Relaxed structures from a DFT study of one Pt atom on free-standing monolayer GaS with one S vacancy in the upper face

They can include metastable forms and reference structures, such as a clean host or a free molecule. Learned potentials proposed many of the starting structures, and made any amorphous part.

A slab (Ga32PtS31), relaxed in r2SCAN+rVV10:
64
Lattice="14.3082 0 0 -7.1541 12.3913 0 0 0 19" pbc="T T F"
S 1.759 3.091 7.139
S 12.49 3.091 7.139
S 5.328 9.273 7.139
S 8.921 9.273 7.139
S -3.599 12.371 7.139
S 3.539 12.371 7.139
S 7.124 12.375 7.113
S 5.336 3.082 7.155
S 8.913 3.082 7.155
S -0.03 6.181 7.154
S 3.548 6.179 7.158
S 7.124 6.18 7.155
S 10.7 6.179 7.158
S -1.818 9.277 7.154
S 1.758 9.277 7.155
S -0.03 12.376 7.158
Ga 1.757 1.016 8.19
Ga 5.333 1.017 8.228
Ga 8.916 1.016 8.228
Ga 12.491 1.016 8.19
Ga -0.03 4.114 8.225
Ga 3.546 4.112 8.228
Ga 7.124 4.115 8.229
Ga 10.703 4.112 8.228
Ga -1.818 7.213 8.228
Ga 1.758 7.213 8.228
Ga 5.337 7.215 8.228
Ga 8.912 7.215 8.228
Ga -3.607 10.311 8.225
Ga -0.03 10.31 8.228
Ga 3.548 10.311 8.225
Ga 7.124 10.312 8.19
Ga 1.733 1.002 10.628
Ga 12.515 1.002 10.629
Ga 7.124 10.339 10.629
Ga 5.332 1.016 10.667
Ga 8.917 1.016 10.668
Ga -0.03 4.11 10.666
Ga 3.545 4.112 10.667
Ga 7.124 4.114 10.667
Ga 10.704 4.111 10.668
Ga -1.817 7.213 10.666
Ga 1.757 7.213 10.666
Ga 5.337 7.216 10.668
Ga 8.911 7.216 10.668
Ga -3.611 10.313 10.666
Ga -0.03 10.308 10.666
Ga 3.551 10.313 10.666
S 1.754 3.072 11.736
S 5.335 3.082 11.74
S 8.913 3.081 11.74
S 12.495 3.073 11.737
S -0.03 6.178 11.738
S 3.547 6.18 11.737
S 7.124 6.18 11.74
S 10.7 6.179 11.737
S -1.82 9.279 11.738
S 1.761 9.279 11.737
S 5.341 9.286 11.737
S 8.907 9.286 11.737
S -3.618 12.376 11.736
S -0.03 12.376 11.737
S 3.558 12.376 11.737
Pt 7.123 12.375 11.887

A slab (Ga32PtS31), relaxed in r2SCAN+rVV10:
64
Lattice="14.3082 0 0 -7.1541 12.3913 0 0 0 19" pbc="T T F"
S 0.139 0.547 6.803
S 4.982 9.053 7.074
Pt 6.183 10.989 7.117
S 10.581 0.031 7.411
S 7.092 0.001 7.488
S 5.348 3.109 7.508
S 8.891 3.136 7.488
S 12.451 3.14 7.479
S 1.829 3.158 7.515
S -0.02 6.186 7.458
S 3.57 6.17 7.547
S 7.175 6.215 7.532
S 10.728 6.181 7.538
S -5.241 9.209 7.488
S -1.789 9.268 7.499
S 1.658 9.28 7.46
S -3.562 12.344 7.509
Ga 12.609 0.911 8.216
Ga 1.723 1.017 8.407
Ga 3.542 10.286 8.395
Ga 8.86 1.069 8.537
Ga -0.026 4.13 8.525
Ga 1.75 7.227 8.545
Ga 5.361 7.291 8.517
Ga 5.337 1.044 8.577
Ga 3.587 4.132 8.622
Ga 7.121 4.146 8.592
Ga 10.692 4.116 8.582
Ga -1.774 7.21 8.584
Ga 8.975 7.201 8.635
Ga -3.52 10.286 8.614
Ga -0.041 10.332 8.577
Ga 7.516 10.22 8.842
Ga 12.54 0.997 10.705
Ga 3.626 10.322 10.843
Ga 1.557 0.789 10.886
Ga 5.331 1.041 11.012
Ga 8.902 1.061 10.97
Ga 0.001 4.103 10.952
Ga 3.559 4.076 11.039
Ga 7.123 4.139 11.036
Ga 10.699 4.104 11.009
Ga -1.757 7.2 11.029
Ga 1.784 7.22 10.979
Ga 5.416 7.335 10.974
Ga 0.013 10.326 11.006
Ga 8.946 7.268 11.077
Ga -3.537 10.278 11.057
Ga 7.316 10.722 11.238
S 10.806 0.012 11.891
S 1.709 2.919 11.973
S 12.542 2.961 11.954
S 3.603 6.219 12.021
S 1.856 9.313 12.006
S 5.452 9.456 12.006
S -3.672 12.386 12.006
S 7.144 0 12.083
S 5.349 3.085 12.133
S 8.919 3.093 12.107
S 0.028 6.144 12.088
S -3.556 6.169 12.103
S 7.134 6.228 12.089
S -1.736 9.264 12.121
S -5.323 9.328 12.197

A slab (Ga32PtS31), relaxed in r2SCAN+rVV10:
64
Lattice="14.3082 0 0 -7.1541 12.3913 0 0 0 19" pbc="T T F"
S 10.671 0.513 6.88
S 5.779 8.987 6.879
S 0.126 0.074 7.091
Pt 4.645 10.944 7.061
S 3.643 0.014 7.334
S -1.709 3.189 7.326
S 1.832 3.15 7.334
S -5.248 9.319 7.326
S 5.393 3.115 7.371
S 8.924 3.151 7.388
S -3.554 6.21 7.359
S 0.009 6.213 7.369
S 3.56 6.213 7.413
S 7.19 6.154 7.388
S 1.66 9.221 7.368
S -1.77 9.295 7.369
S 0.005 12.37 7.413
Ga 12.551 1.001 8.19
Ga 7.141 10.371 8.189
Ga 1.812 1.048 8.31
Ga 8.999 1.049 8.365
Ga 5.38 1.058 8.45
Ga 3.606 4.133 8.45
Ga 10.774 4.137 8.406
Ga 0.043 4.16 8.431
Ga 5.407 7.271 8.364
Ga 8.969 7.264 8.406
Ga -3.532 10.351 8.431
Ga 7.16 4.135 8.483
Ga -1.781 7.234 8.451
Ga 1.749 7.196 8.502
Ga -0.049 10.31 8.502
Ga 3.25 10.139 8.697
Ga 12.744 0.84 10.662
Ga 7.098 10.618 10.662
Ga 1.64 0.949 10.766
Ga 9.017 1.014 10.82
Ga 10.773 4.092 10.838
Ga 5.385 7.304 10.82
Ga 8.93 7.286 10.838
Ga 5.335 1.057 10.887
Ga 0.022 4.111 10.854
Ga 3.581 4.094 10.887
Ga 7.155 4.132 10.903
Ga -1.797 7.225 10.895
Ga 1.755 7.216 10.947
Ga -0.029 10.305 10.947
Ga -3.584 10.357 10.854
Ga 3.492 10.279 11.102
S 12.586 2.927 11.807
S 8.826 9.438 11.807
S 3.48 0.027 11.911
S 7.182 0.022 11.915
S 10.856 0.019 11.888
S 1.762 3.003 11.911
S 8.977 3.073 11.913
S 3.608 6.211 11.914
S 7.149 6.24 11.913
S 10.711 6.186 11.924
S 5.443 9.394 11.888
S 5.37 3.102 11.997
S -0.028 6.152 11.989
S -1.842 9.293 11.989
S 1.705 9.247 12.121

A slab (Ga32PtS31), relaxed in r2SCAN+rVV10:
64
Lattice="14.3082 0 0 -7.1541 12.3913 0 0 0 19" pbc="T T F"
S 14.307 0 6.69
S -1.782 3.101 7.647
S 1.778 3.101 7.646
S -5.36 9.3 7.644
S 5.357 9.299 7.646
S -3.58 12.383 7.645
S 3.578 12.383 7.646
S 7.153 0.01 7.711
S 5.363 3.099 7.68
S 8.942 3.098 7.678
S -0.001 6.188 7.699
S 3.583 6.192 7.712
S 7.153 6.196 7.68
S 10.722 6.192 7.712
S -1.796 9.297 7.699
S 1.794 9.298 7.696
Ga 1.507 0.87 8.334
Ga 12.801 0.871 8.334
Ga 7.153 10.651 8.332
Ga -0.001 4.098 8.747
Ga -3.607 10.342 8.745
Ga 3.603 10.342 8.746
Ga 5.331 1.038 8.751
Ga 8.974 1.038 8.751
Ga 3.562 4.101 8.751
Ga 7.153 4.13 8.75
Ga 10.742 4.101 8.752
Ga -1.787 7.231 8.76
Ga 1.784 7.232 8.758
Ga 5.384 7.255 8.751
Ga 8.921 7.256 8.752
Ga 0 10.323 8.758
Pt -0.001 -0.001 10.145
Ga 5.362 1.048 11.189
Ga 8.943 1.048 11.189
Ga -0.001 4.103 11.189
Ga 3.587 4.123 11.189
Ga 7.153 4.13 11.189
Ga 10.717 4.123 11.19
Ga -1.785 7.232 11.192
Ga 1.781 7.233 11.191
Ga 5.377 7.223 11.19
Ga 8.927 7.224 11.19
Ga -3.605 10.341 11.188
Ga -0.002 10.32 11.19
Ga 3.599 10.34 11.188
Ga 1.728 0.998 11.385
Ga 12.577 0.998 11.384
Ga 7.152 10.394 11.383
S 7.153 0.007 12.249
S 3.593 0.005 12.309
S 10.712 0.005 12.308
S 1.8 3.111 12.31
S 5.37 3.102 12.275
S 8.934 3.102 12.276
S 12.505 3.11 12.308
S -0.001 6.183 12.261
S 3.581 6.193 12.251
S 7.153 6.188 12.274
S 10.723 6.193 12.252
S -1.803 9.302 12.261
S 1.798 9.301 12.263
S 5.359 9.276 12.309
S 8.944 9.277 12.31

A slab (Ga32PtS31), relaxed in r2SCAN+rVV10:
64
Lattice="14.3082 0 0 -7.1541 12.3913 0 0 0 19" pbc="T T F"
S -0.002 0.061 7.099
S -1.808 3.194 7.053
S 1.804 3.193 7.053
S 5.407 9.267 7.144
S 8.896 9.268 7.145
S -3.559 12.339 7.133
S 3.556 12.338 7.134
S 5.364 3.072 7.17
S 8.941 3.072 7.169
S -0.002 6.226 7.154
S 3.59 6.202 7.164
S 7.152 6.18 7.236
S 10.715 6.203 7.164
S -1.802 9.293 7.192
S 1.798 9.293 7.191
S -0.002 12.369 7.159
Ga 1.822 1.105 8.019
Ga 12.482 1.105 8.019
Ga 5.361 0.996 8.225
Ga 8.943 0.996 8.224
Ga 3.585 4.149 8.209
Ga 7.153 4.104 8.249
Ga -0.002 4.153 8.168
Ga 10.72 4.15 8.209
Ga -1.807 7.23 8.229
Ga 1.803 7.231 8.229
Ga 5.367 7.281 8.25
Ga 8.937 7.281 8.249
Ga -3.69 10.261 8.227
Ga -0.002 10.303 8.24
Ga 3.686 10.261 8.227
Pt 7.15 10.414 8.504
Ga 7.152 12.135 10.061
Ga 1.949 1.188 10.513
Ga 12.356 1.188 10.513
Ga -0.002 4.135 10.616
Ga 5.363 0.985 10.666
Ga 8.941 0.986 10.666
Ga 3.579 4.11 10.652
Ga 7.152 4.066 10.679
Ga 10.725 4.111 10.652
Ga 5.313 7.135 10.702
Ga 8.992 7.135 10.702
Ga -1.795 7.216 10.669
Ga 1.791 7.217 10.668
Ga 7.152 9.543 10.66
Ga -3.659 10.255 10.666
Ga -0.002 10.297 10.672
Ga 3.655 10.254 10.667
S 5.343 3.047 11.744
S 8.961 3.047 11.744
S -1.768 3.09 11.736
S 1.764 3.089 11.737
S -0.002 6.175 11.73
S -1.809 9.283 11.742
S 1.805 9.283 11.743
S -3.659 12.372 11.706
S 3.655 12.372 11.705
S 3.538 6.128 11.781
S 7.153 6.121 11.754
S 10.767 6.128 11.782
S -0.002 12.361 11.762
S 5.304 9.153 11.947
S 9 9.154 11.946

A slab (Ga32PtS31), relaxed in r2SCAN+rVV10:
64
Lattice="14.3082 0 0 -7.1541 12.3913 0 0 0 19" pbc="T T F"
S 10.596 0.03 6.782
S -7.054 12.377 6.946
S -5.297 9.24 7.135
S 5.348 9.267 7.073
S 3.583 0.018 7.175
S 1.809 3.139 7.194
S 5.39 3.102 7.198
S -3.544 6.153 7.248
S 0.013 6.216 7.231
S 3.586 6.215 7.218
S 7.162 6.183 7.229
S -1.763 9.297 7.208
S 7.156 0.012 7.304
S -1.738 3.041 7.283
S 8.978 3.083 7.286
S 1.853 9.346 7.351
Ga 12.483 0.803 7.973
Ga 7.174 10.333 7.997
Ga 1.774 1.047 8.231
Ga -3.564 10.345 8.245
Ga 3.719 10.536 8.208
Ga 9.06 0.968 8.282
Ga 5.338 1.052 8.3
Ga 0.039 4.144 8.313
Ga 3.611 4.141 8.271
Ga 7.168 4.114 8.307
Ga 10.783 4.088 8.337
Ga -1.778 7.241 8.302
Ga 1.809 7.242 8.31
Ga 8.965 7.208 8.281
Ga 5.375 7.263 8.262
Ga -0.003 10.328 8.33
Pt 4.628 12.072 10.01
Ga 6.778 10.307 10.423
Ga 1.608 1.103 10.709
Ga 5.276 1.057 10.731
Ga 7.187 4.092 10.736
Ga 3.625 4.15 10.706
Ga 1.765 7.204 10.734
Ga 5.366 7.207 10.715
Ga -1.83 7.269 10.742
Ga 8.906 7.276 10.716
Ga -3.702 10.374 10.675
Ga 9.074 0.939 10.794
Ga 10.787 4.089 10.765
Ga 0.047 4.222 10.751
Ga -0.116 10.345 10.75
Ga 13.394 1.08 11.014
Ga 3.473 10.265 11.155
S 8.727 9.439 11.641
S 3.405 0.044 11.755
S 7.093 0.027 11.761
S 5.376 3.107 11.822
S 8.987 3.058 11.795
S 1.841 3.168 11.782
S 3.582 6.208 11.802
S 7.157 6.178 11.781
S 10.7 6.215 11.797
S -0.03 6.252 11.839
S -1.926 9.339 11.809
S -1.666 3.125 11.854
S 1.631 9.225 11.878
S 5.387 9.21 11.927
S 3.472 12.342 12.218

A slab (Ga32PtS31), relaxed in r2SCAN+rVV10:
64
Lattice="14.3082 0 0 -7.1541 12.3913 0 0 0 19" pbc="T T F"
S 3.562 12.383 6.51
S 0.001 0.004 7.242
S 3.585 0.005 7.431
S -1.772 3.12 7.354
S 1.802 3.113 7.391
S 5.38 3.092 7.424
S 8.973 3.091 7.413
S -3.561 6.198 7.445
S 0.025 6.219 7.433
S 3.593 6.194 7.43
S -5.346 9.29 7.42
S -1.761 9.308 7.425
S 1.812 9.314 7.411
S 5.378 9.289 7.38
S 7.192 0.011 7.482
S 7.167 6.178 7.451
Ga 12.297 0.901 8.064
Ga 3.608 10.628 8.149
Ga 9.258 0.894 8.17
Ga 1.731 1.031 8.42
Ga 7.148 10.389 8.367
Ga 5.379 1.041 8.514
Ga 0.007 4.127 8.473
Ga 3.587 4.121 8.491
Ga 7.18 4.089 8.505
Ga 10.764 4.103 8.483
Ga -1.77 7.245 8.499
Ga 5.37 7.241 8.493
Ga 8.956 7.227 8.503
Ga 1.823 7.261 8.499
Ga -3.555 10.327 8.49
Ga 0.041 10.328 8.508
Pt 10.858 0.018 9.884
Ga 7.137 10.409 10.825
Ga 1.529 0.967 10.866
Ga 5.294 1.041 10.946
Ga 0.006 4.136 10.907
Ga 3.566 4.093 10.931
Ga 7.161 4.097 10.94
Ga 10.79 4.053 10.918
Ga -1.781 7.243 10.935
Ga 1.807 7.231 10.934
Ga 5.387 7.215 10.926
Ga 8.949 7.226 10.937
Ga -3.587 10.332 10.922
Ga 0.018 10.323 10.94
Ga 12.889 0.81 11.096
Ga 9.076 0.992 11.202
Ga 3.595 10.376 11.202
S 3.416 0.015 11.952
S 7.124 0.004 12.004
S -1.705 3.022 11.974
S 1.752 3.032 11.966
S 5.356 3.091 12.03
S -3.558 6.169 11.985
S 0.014 6.198 11.994
S 3.589 6.181 12.001
S 7.164 6.174 12.002
S -1.797 9.312 12.016
S 5.459 9.302 12.015
S 8.89 9.353 11.969
S 8.967 3.12 12.051
S 1.78 9.271 12.073
S 10.959 0.007 12.49

A slab (Ga32PtS31), relaxed in r2SCAN+rVV10:
64
Lattice="14.3082 0 0 -7.1541 12.3913 0 0 0 19" pbc="T T F"
S 5.327 9.315 6.509
S -0.017 0.029 7.243
S 3.576 0.034 7.394
S 7.14 0.045 7.433
S 10.712 0.044 7.384
S -1.803 3.146 7.422
S 1.775 3.131 7.434
S 5.346 3.144 7.427
S -3.588 6.239 7.448
S 0.005 6.242 7.427
S 7.143 6.255 7.414
S -5.359 9.326 7.355
S -1.778 9.334 7.436
S 1.797 9.334 7.413
S 8.912 3.148 7.455
S 3.584 6.253 7.482
Ga 6.906 10.228 8.059
Ga 5.382 7.601 8.17
Ga 3.832 10.233 8.151
Ga 1.737 1.012 8.424
Ga 12.552 1.025 8.37
Ga 5.341 1.076 8.494
Ga 8.935 1.06 8.497
Ga -0.01 4.179 8.492
Ga 3.569 4.168 8.515
Ga 7.11 4.204 8.507
Ga 10.716 4.172 8.506
Ga -1.786 7.266 8.501
Ga 1.789 7.293 8.509
Ga 8.913 7.301 8.486
Ga -3.599 10.364 8.475
Ga 0.023 10.37 8.501
Pt 5.427 9.425 9.884
Ga 12.56 1.01 10.829
Ga 1.579 0.87 10.87
Ga 5.305 1.073 10.934
Ga 8.92 1.089 10.93
Ga 3.527 4.095 10.948
Ga -0.022 4.15 10.924
Ga 7.106 4.184 10.943
Ga 10.71 4.168 10.94
Ga -1.794 7.258 10.937
Ga 1.773 7.277 10.941
Ga 8.883 7.35 10.92
Ga -3.591 10.359 10.91
Ga -0.011 10.372 10.936
Ga 7.125 10.787 11.095
Ga 5.376 7.395 11.205
Ga 3.607 10.35 11.198
S 3.48 0.032 11.969
S 7.125 0.048 12.005
S 10.763 0.107 12.018
S 1.699 2.982 11.954
S 5.333 3.124 12.033
S 8.908 3.148 12.005
S 12.523 3.055 11.972
S -0.009 6.211 12.018
S 3.544 6.2 12.006
S -3.613 6.257 11.987
S -1.801 9.335 11.996
S -5.411 9.435 11.977
S 7.164 6.237 12.053
S 1.745 9.329 12.071
S 5.461 9.519 12.491
